Relaxed structures from a DFT study of NiO(Me-amd) adsorbed on Ni(111)

They can include metastable forms and reference structures, such as a clean host or a free molecule. Learned potentials proposed many of the starting structures, and made any amorphous part.

A slab (C4H9N2Ni65O, net moment 40 μB), relaxed in rev-vdW-DF2 with the first 32 atoms held:
81
Lattice="9.8909 0 0 -4.9455 8.5658 0 0 0 25" pbc="T T F"
Ni 0 0 6
Ni 2.473 0 6
Ni 4.946 0 6
Ni 7.418 0 6
Ni -1.236 2.141 6
Ni 1.236 2.141 6
Ni 3.709 2.141 6
Ni 6.182 2.141 6
Ni -2.473 4.283 6
Ni 0 4.283 6
Ni 2.473 4.283 6
Ni 4.946 4.283 6
Ni -3.709 6.424 6
Ni -1.236 6.424 6
Ni 1.236 6.424 6
Ni 3.709 6.424 6
Ni 0 1.428 8.019
Ni 2.473 1.428 8.019
Ni 4.946 1.428 8.019
Ni 7.418 1.428 8.019
Ni -1.236 3.569 8.019
Ni 1.236 3.569 8.019
Ni 3.709 3.569 8.019
Ni 6.182 3.569 8.019
Ni -2.473 5.71 8.019
Ni 0 5.71 8.019
Ni 2.473 5.71 8.019
Ni 4.946 5.71 8.019
Ni -3.709 7.852 8.019
Ni -1.236 7.852 8.019
Ni 1.236 7.852 8.019
Ni 3.709 7.852 8.019
Ni 1.243 0.722 10.017
Ni 8.649 0.726 10.03
Ni 7.425 2.845 10.047
Ni 2.485 2.852 10.034
Ni -1.233 5.002 10.011
Ni 1.244 4.994 10.016
Ni 3.722 4.983 10.013
Ni 6.181 4.991 10.013
Ni 0.008 7.14 10.02
Ni 2.481 7.149 10.033
Ni 4.95 7.132 10
Ni 3.708 0.716 10.055
Ni 6.196 0.718 10.053
Ni -0.01 2.849 10.055
Ni 4.956 2.818 10.115
Ni -2.467 7.159 10.052
Ni 4.919 8.502 11.935
Ni 1.228 2.237 12.024
Ni -2.467 4.348 11.981
Ni 0.009 4.338 12.006
Ni 2.49 4.34 12.008
Ni 4.949 4.288 12.028
Ni -1.224 6.437 12.021
Ni 1.243 6.429 12.022
Ni 3.721 6.399 12.003
Ni 6.178 6.412 12.013
Ni 0.023 8.542 12.005
Ni -1.207 2.196 12.148
Ni -2.477 8.529 12.138
Ni 2.484 8.52 12.103
Ni 3.729 2.146 12.172
Ni 6.226 2.143 12.18
O 2.29 1.402 13.357
N 7.494 1.974 13.664
Ni 0.602 0.895 13.932
C 7.628 0.659 14.22
H 7.394 4.009 14.276
N 8.876 0.261 14.556
H 5.515 0.572 14.617
C 7.432 3.005 14.729
H 3.572 6.732 14.722
H 1.406 7.594 14.905
C 6.442 0.119 14.995
H 6.529 2.872 15.349
C 4.045 7.559 15.287
H -1.558 2.936 15.365
H 5.106 7.313 15.418
H 6.546 0.364 16.07
H 3.572 7.631 16.281

A slab (C4H9N2Ni65O, net moment 39.6 μB), relaxed in rev-vdW-DF2 with the first 32 atoms held:
81
Lattice="9.8909 0 0 -4.9455 8.5658 0 0 0 25" pbc="T T F"
Ni 0 0 6
Ni 2.473 0 6
Ni 4.946 0 6
Ni 7.418 0 6
Ni -1.236 2.141 6
Ni 1.236 2.141 6
Ni 3.709 2.141 6
Ni 6.182 2.141 6
Ni -2.473 4.283 6
Ni 0 4.283 6
Ni 2.473 4.283 6
Ni 4.946 4.283 6
Ni -3.709 6.424 6
Ni -1.236 6.424 6
Ni 1.236 6.424 6
Ni 3.709 6.424 6
Ni 0 1.428 8.019
Ni 2.473 1.428 8.019
Ni 4.946 1.428 8.019
Ni 7.418 1.428 8.019
Ni -1.236 3.569 8.019
Ni 1.236 3.569 8.019
Ni 3.709 3.569 8.019
Ni 6.182 3.569 8.019
Ni -2.473 5.71 8.019
Ni 0 5.71 8.019
Ni 2.473 5.71 8.019
Ni 4.946 5.71 8.019
Ni -3.709 7.852 8.019
Ni -1.236 7.852 8.019
Ni 1.236 7.852 8.019
Ni 3.709 7.852 8.019
Ni 1.245 0.708 10.013
Ni 3.704 0.701 10.013
Ni 6.182 0.711 10.016
Ni 8.659 0.721 10.011
Ni 2.479 2.849 10.001
Ni 4.947 2.866 10.033
Ni 7.421 2.859 10.02
Ni 1.239 5.005 10.018
Ni 3.724 5.011 10.031
Ni -0.004 7.135 10.034
Ni 4.949 7.128 10.046
Ni 0.007 2.877 10.053
Ni -1.225 5 10.055
Ni 6.178 5.001 10.051
Ni -2.475 7.102 10.114
Ni 2.491 7.132 10.056
Ni 2.516 4.219 11.937
Ni 2.477 0.006 12.027
Ni 0.002 0.068 11.981
Ni 4.935 0.058 12.007
Ni 7.418 0.058 12.006
Ni 1.255 2.129 12.015
Ni 3.711 2.118 12.004
Ni 6.189 2.147 12.023
Ni -1.235 2.158 12.021
Ni 7.409 4.262 12.004
Ni 1.255 6.522 12.024
Ni 0.021 4.249 12.139
Ni 4.95 4.238 12.1
Ni -1.244 6.432 12.167
Ni 6.15 6.425 12.179
Ni 3.692 6.481 12.152
O 0.202 5.686 13.357
N 4.885 6.264 13.665
Ni 1.891 5.187 13.931
C 4.749 4.956 14.236
H 4.989 8.304 14.264
N 3.504 4.56 14.572
H 6.864 4.87 14.625
C 4.95 7.303 14.724
H 3.859 2.468 14.769
H 6.028 3.326 14.917
C 5.939 4.417 15.007
C 3.388 3.303 15.323
H -4.037 7.173 15.343
H 4.049 7.241 15.36
H 2.326 3.062 15.457
H 5.838 4.662 16.081
H 3.861 3.39 16.314

A slab (C4H9N2Ni65O, net moment 39.4 μB), relaxed in rev-vdW-DF2 with the first 32 atoms held:
81
Lattice="9.8909 0 0 -4.9455 8.5658 0 0 0 25" pbc="T T F"
Ni 0 0 6
Ni 2.473 0 6
Ni 4.946 0 6
Ni 7.418 0 6
Ni -1.236 2.141 6
Ni 1.236 2.141 6
Ni 3.709 2.141 6
Ni 6.182 2.141 6
Ni -2.473 4.283 6
Ni 0 4.283 6
Ni 2.473 4.283 6
Ni 4.946 4.283 6
Ni -3.709 6.424 6
Ni -1.236 6.424 6
Ni 1.236 6.424 6
Ni 3.709 6.424 6
Ni 0 1.428 8.019
Ni 2.473 1.428 8.019
Ni 4.946 1.428 8.019
Ni 7.418 1.428 8.019
Ni -1.236 3.569 8.019
Ni 1.236 3.569 8.019
Ni 3.709 3.569 8.019
Ni 6.182 3.569 8.019
Ni -2.473 5.71 8.019
Ni 0 5.71 8.019
Ni 2.473 5.71 8.019
Ni 4.946 5.71 8.019
Ni -3.709 7.852 8.019
Ni -1.236 7.852 8.019
Ni 1.236 7.852 8.019
Ni 3.709 7.852 8.019
Ni 1.241 0.711 10.022
Ni 3.727 0.724 10.048
Ni 6.2 0.699 10.04
Ni 7.448 2.84 10.044
Ni 4.937 2.869 9.998
Ni -1.227 4.993 10.025
Ni 1.236 4.978 10.011
Ni 3.707 5.026 10.049
Ni 6.192 4.987 10.021
Ni -2.463 7.139 10.017
Ni 2.481 7.133 10.03
Ni 4.953 7.142 10.037
Ni 0.004 7.16 10.047
Ni 8.654 0.703 10.054
Ni -0.016 2.826 10.061
Ni 2.495 2.845 10.054
Ni 6.14 2.242 11.917
Ni 1.264 2.147 12.011
Ni -2.449 4.284 12.025
Ni -0.005 4.258 12.023
Ni 2.468 4.28 12.018
Ni 4.935 4.35 12.001
Ni -3.664 6.408 12.008
Ni -1.235 6.408 12.026
Ni 1.186 6.352 11.982
Ni -2.474 8.542 12.002
Ni 0.077 0.017 12.082
Ni 3.744 6.431 12.141
Ni 2.431 8.447 12.082
Ni -0.017 8.536 12.138
Ni 8.661 2.086 12.249
Ni 3.693 2.165 12.161
O 5.101 1.437 13.342
N 3.337 7.604 13.607
C 9.296 0.017 13.946
Ni 6.859 1.393 13.911
N 8.722 1.321 14.126
H 1.777 6.43 14.423
H 0.601 2.365 14.735
H 5.72 7.113 14.702
C 2.647 7.006 14.77
H 1.349 0.214 14.908
C -4.486 8.138 14.941
C -0.458 2.247 15.026
H -0.94 3.23 14.966
H 3.321 6.33 15.321
H 2.293 7.806 15.451
H 5.004 8.154 15.973
H -0.506 1.882 16.067

A slab (C4H9N2Ni65O, net moment 40.2 μB), relaxed in rev-vdW-DF2 with the first 32 atoms held:
81
Lattice="9.8909 0 0 -4.9455 8.5658 0 0 0 25" pbc="T T F"
Ni 0 0 6
Ni 2.473 0 6
Ni 4.946 0 6
Ni 7.418 0 6
Ni -1.236 2.141 6
Ni 1.236 2.141 6
Ni 3.709 2.141 6
Ni 6.182 2.141 6
Ni -2.473 4.283 6
Ni 0 4.283 6
Ni 2.473 4.283 6
Ni 4.946 4.283 6
Ni -3.709 6.424 6
Ni -1.236 6.424 6
Ni 1.236 6.424 6
Ni 3.709 6.424 6
Ni 0 1.428 8.019
Ni 2.473 1.428 8.019
Ni 4.946 1.428 8.019
Ni 7.418 1.428 8.019
Ni -1.236 3.569 8.019
Ni 1.236 3.569 8.019
Ni 3.709 3.569 8.019
Ni 6.182 3.569 8.019
Ni -2.473 5.71 8.019
Ni 0 5.71 8.019
Ni 2.473 5.71 8.019
Ni 4.946 5.71 8.019
Ni -3.709 7.852 8.019
Ni -1.236 7.852 8.019
Ni 1.236 7.852 8.019
Ni 3.709 7.852 8.019
Ni 6.202 0.722 9.998
Ni 0.01 2.849 10.022
Ni 2.485 2.843 10.048
Ni 7.427 2.858 10.017
Ni -1.231 5.003 10.027
Ni 1.238 5.008 10.047
Ni 3.71 4.991 10.014
Ni 6.188 4.99 10.016
Ni 0.003 7.134 10.009
Ni 4.95 7.137 10.017
Ni 1.257 0.698 10.057
Ni 3.695 0.72 10.071
Ni 8.645 0.7 10.061
Ni 4.924 2.832 10.058
Ni 2.467 7.139 10.053
Ni -2.462 7.154 10.053
Ni 5.013 0.079 11.909
Ni -1.231 2.14 12.032
Ni 1.211 2.145 12.011
Ni 6.221 2.194 11.998
Ni -2.462 4.279 12.023
Ni -0.006 4.259 12.024
Ni 2.471 4.286 11.996
Ni 4.96 4.288 12.001
Ni -1.252 6.376 12.033
Ni 3.746 6.396 12.007
Ni 6.174 6.397 11.998
Ni 4.939 8.555 12.017
Ni 1.24 6.37 12.126
Ni 7.452 -0.001 12.166
Ni 3.698 2.15 12.227
Ni -2.49 8.538 12.214
O 1.121 7.789 13.339
Ni -0.643 7.827 13.895
N 3.408 2.142 14.156
N -2.389 8.527 14.244
H 4.667 3.802 14.336
H -3.318 6.654 14.401
C 2.738 1.216 14.814
C 3.814 3.357 14.871
H 3.005 4.109 14.888
C -3.338 7.621 14.925
H -4.371 8.008 14.879
H 4.141 3.139 15.901
H -3.057 7.444 15.976
H 1.03 1.26 16.093
C 2.106 1.483 16.154
H 2.214 2.526 16.461
H 2.527 0.836 16.939

A slab (C4H9N2Ni65O, net moment 39.9 μB), relaxed in rev-vdW-DF2 with the first 32 atoms held:
81
Lattice="9.8909 0 0 -4.9455 8.5658 0 0 0 25" pbc="T T F"
Ni 0 0 6
Ni 2.473 0 6
Ni 4.946 0 6
Ni 7.418 0 6
Ni -1.236 2.141 6
Ni 1.236 2.141 6
Ni 3.709 2.141 6
Ni 6.182 2.141 6
Ni -2.473 4.283 6
Ni 0 4.283 6
Ni 2.473 4.283 6
Ni 4.946 4.283 6
Ni -3.709 6.424 6
Ni -1.236 6.424 6
Ni 1.236 6.424 6
Ni 3.709 6.424 6
Ni 0 1.428 8.019
Ni 2.473 1.428 8.019
Ni 4.946 1.428 8.019
Ni 7.418 1.428 8.019
Ni -1.236 3.569 8.019
Ni 1.236 3.569 8.019
Ni 3.709 3.569 8.019
Ni 6.182 3.569 8.019
Ni -2.473 5.71 8.019
Ni 0 5.71 8.019
Ni 2.473 5.71 8.019
Ni 4.946 5.71 8.019
Ni -3.709 7.852 8.019
Ni -1.236 7.852 8.019
Ni 1.236 7.852 8.019
Ni 3.709 7.852 8.019
Ni 3.715 0.705 10.038
Ni 6.171 0.715 10.018
Ni 8.698 0.721 9.996
Ni 0.004 2.862 10.009
Ni 2.485 2.854 10.011
Ni -1.244 4.99 10.029
Ni 1.234 5.005 10.024
Ni 6.178 4.995 10.032
Ni -2.482 7.13 10.023
Ni 2.482 7.12 10.009
Ni -0.007 7.15 10.043
Ni 1.227 0.699 10.051
Ni 4.96 2.849 10.059
Ni 7.397 2.833 10.064
Ni 3.717 5.017 10.069
Ni 4.929 7.142 10.099
Ni 7.52 0.026 11.848
Ni -1.204 2.162 11.999
Ni 1.242 2.161 11.991
Ni 3.67 2.159 12.012
Ni -0.007 4.283 12.019
Ni 2.459 4.269 12.001
Ni 4.951 4.276 12.035
Ni 7.409 4.256 12.037
Ni -1.252 6.398 12.026
Ni 1.214 6.407 12.016
Ni 6.194 6.391 12.034
Ni -2.473 8.544 11.998
Ni -0.041 8.539 12.139
Ni 6.196 2.088 12.228
Ni 3.678 6.418 12.238
Ni -4.912 8.564 12.223
O 5.638 0.866 13.588
Ni 1.788 8.016 13.851
H 1.491 1.339 14.209
N 3.268 6.783 14.181
N 4.895 8.483 14.152
H 2.311 4.917 14.299
C 4.098 7.694 14.841
C 0.76 0.888 14.896
C 2.924 5.561 14.948
H 3.836 5.006 15.226
H 0.133 1.702 15.303
H 1.322 0.411 15.716
H 2.33 5.772 15.852
C 4.102 7.729 16.35
H 9.12 0.195 16.715
H 4.97 7.175 16.746
H 3.197 7.281 16.768
